Relaxed crystal structures

LiSr2Ge6 (Cm), relaxed in r2SCAN:
{"group": "Cm", "cell": {"a": 22.829, "b": 4.037, "c": 4.671, "beta": 88.55}, "sites": [["Sr", "2a", 0, 0, 0], ["Sr", "2a", 0.3294, 0, 0.0178], ["Li", "2a", 0.5642, 0, 0.5287], ["Ge", "2a", 0.6179, 0, 0.0146], ["Ge", "2a", 0.7231, 0, 0.8347], ["Ge", "2a", 0.1244, 0, 0.3395], ["Ge", "2a", 0.2245, 0, 0.5172], ["Ge", "2a", 0.4488, 0, 0.5162], ["Ge", "2a", 0.8849, 0, 0.4998]]}

La2ZnGe6 (Amm2), relaxed in r2SCAN:
{"group": "Amm2", "cell": {"a": 4.341, "b": 4.16, "c": 22.027}, "sites": [["La", "2a", 0, 0, 0], ["La", "2a", 0, 0, 0.3313], ["Zn", "2b", 0.5, 0, 0.5558], ["Ge", "2a", 0, 0, 0.6145], ["Ge", "2a", 0, 0, 0.7255], ["Ge", "2b", 0.5, 0, 0.1162], ["Ge", "2b", 0.5, 0, 0.2275], ["Ge", "2b", 0.5, 0, 0.446], ["Ge", "2b", 0.5, 0, 0.8802]]}

LaGaGe7 (Amm2), relaxed in r2SCAN:
{"group": "Amm2", "cell": {"a": 4.158, "b": 4.228, "c": 23.897}, "sites": [["La", "2b", 0.5, 0, 0], ["Ge", "2a", 0, 0, 0.5469], ["Ga", "2b", 0.5, 0, 0.6054], ["Ge", "2b", 0.5, 0, 0.1582], ["Ge", "2a", 0, 0, 0.2159], ["Ge", "2a", 0, 0, 0.773], ["Ge", "2b", 0.5, 0, 0.8306], ["Ge", "2b", 0.5, 0, 0.3878], ["Ge", "2a", 0, 0, 0.444]]}

RbGa3Ge3Te2 (Amm2), relaxed in r2SCAN:
{"group": "Amm2", "cell": {"a": 4.031, "b": 4.143, "c": 30.308}, "sites": [["Rb", "2b", 0.5, 0, 0], ["Te", "2a", 0, 0, 0.5776], ["Ga", "2b", 0.5, 0, 0.6338], ["Ge", "2b", 0.5, 0, 0.18], ["Ga", "2a", 0, 0, 0.2294], ["Ge", "2a", 0, 0, 0.7748], ["Ge", "2b", 0.5, 0, 0.8207], ["Ga", "2b", 0.5, 0, 0.3669], ["Te", "2a", 0, 0, 0.4226]]}

CsGa2SnGe3Te2 (Amm2), relaxed in r2SCAN:
{"group": "Amm2", "cell": {"a": 4.182, "b": 4.249, "c": 30.781}, "sites": [["Cs", "2b", 0.5, 0, 0], ["Te", "2a", 0, 0, 0.5809], ["Ga", "2b", 0.5, 0, 0.6344], ["Ge", "2b", 0.5, 0, 0.1767], ["Sn", "2a", 0, 0, 0.2274], ["Ge", "2a", 0, 0, 0.7792], ["Ge", "2b", 0.5, 0, 0.8229], ["Ga", "2b", 0.5, 0, 0.3659], ["Te", "2a", 0, 0, 0.419]]}

CsGa2Ge3SiTe2 (Amm2), relaxed in r2SCAN:
{"group": "Amm2", "cell": {"a": 4.067, "b": 4.092, "c": 30.65}, "sites": [["Cs", "2b", 0.5, 0, 0], ["Te", "2a", 0, 0, 0.5835], ["Ga", "2b", 0.5, 0, 0.6379], ["Ge", "2b", 0.5, 0, 0.1832], ["Si", "2a", 0, 0, 0.2268], ["Ge", "2a", 0, 0, 0.7711], ["Ge", "2b", 0.5, 0, 0.8168], ["Ga", "2b", 0.5, 0, 0.362], ["Te", "2a", 0, 0, 0.4164]]}

CsGaGe5AsTe (Amm2), relaxed in r2SCAN:
{"group": "Amm2", "cell": {"a": 4, "b": 4.056, "c": 30.456}, "sites": [["Cs", "2b", 0.5, 0, 0], ["As", "2a", 0, 0, 0.5792], ["Ge", "2b", 0.5, 0, 0.6267], ["Ge", "2b", 0.5, 0, 0.174], ["Ge", "2a", 0, 0, 0.2205], ["Ge", "2a", 0, 0, 0.7672], ["Ge", "2b", 0.5, 0, 0.8137], ["Ga", "2b", 0.5, 0, 0.3592], ["Te", "2a", 0, 0, 0.4146]]}

CsGa2SnGe3Te2 (Amm2), relaxed in PBEsol:
{"group": "Amm2", "cell": {"a": 4.162, "b": 4.216, "c": 30.42}, "sites": [["Cs", "2b", 0.5, 0, 0], ["Te", "2a", 0, 0, 0.5786], ["Ga", "2b", 0.5, 0, 0.6327], ["Ge", "2b", 0.5, 0, 0.1756], ["Sn", "2a", 0, 0, 0.227], ["Ge", "2a", 0, 0, 0.7795], ["Ge", "2b", 0.5, 0, 0.8238], ["Ga", "2b", 0.5, 0, 0.3674], ["Te", "2a", 0, 0, 0.4211]]}

CsIn2SnGe3Te2 (Amm2), relaxed in PBEsol:
{"group": "Amm2", "cell": {"a": 4.244, "b": 4.383, "c": 31.308}, "sites": [["Cs", "2b", 0.5, 0, 0], ["Te", "2a", 0, 0, 0.5733], ["In", "2b", 0.5, 0, 0.6315], ["Ge", "2b", 0.5, 0, 0.1791], ["Sn", "2a", 0, 0, 0.2281], ["Ge", "2a", 0, 0, 0.7775], ["Ge", "2b", 0.5, 0, 0.8201], ["In", "2b", 0.5, 0, 0.3684], ["Te", "2a", 0, 0, 0.4263]]}

CsGa3Ge3Te2 (Amm2), relaxed in r2SCAN:
{"group": "Amm2", "cell": {"a": 4.135, "b": 4.106, "c": 30.853}, "sites": [["Cs", "2b", 0.5, 0, 0], ["Te", "2a", 0, 0, 0.5814], ["Ga", "2b", 0.5, 0, 0.6348], ["Ga", "2b", 0.5, 0, 0.186], ["Ge", "2a", 0, 0, 0.2276], ["Ge", "2a", 0, 0, 0.7733], ["Ge", "2b", 0.5, 0, 0.8179], ["Ga", "2b", 0.5, 0, 0.3631], ["Te", "2a", 0, 0, 0.4165]]}

CsAl2Ge3SiTe2 (Amm2), relaxed in r2SCAN:
{"group": "Amm2", "cell": {"a": 4.07, "b": 4.136, "c": 30.728}, "sites": [["Cs", "2b", 0.5, 0, 0], ["Te", "2a", 0, 0, 0.5827], ["Al", "2b", 0.5, 0, 0.637], ["Si", "2b", 0.5, 0, 0.1819], ["Ge", "2a", 0, 0, 0.225], ["Ge", "2a", 0, 0, 0.7717], ["Ge", "2b", 0.5, 0, 0.8168], ["Al", "2b", 0.5, 0, 0.363], ["Te", "2a", 0, 0, 0.4171]]}
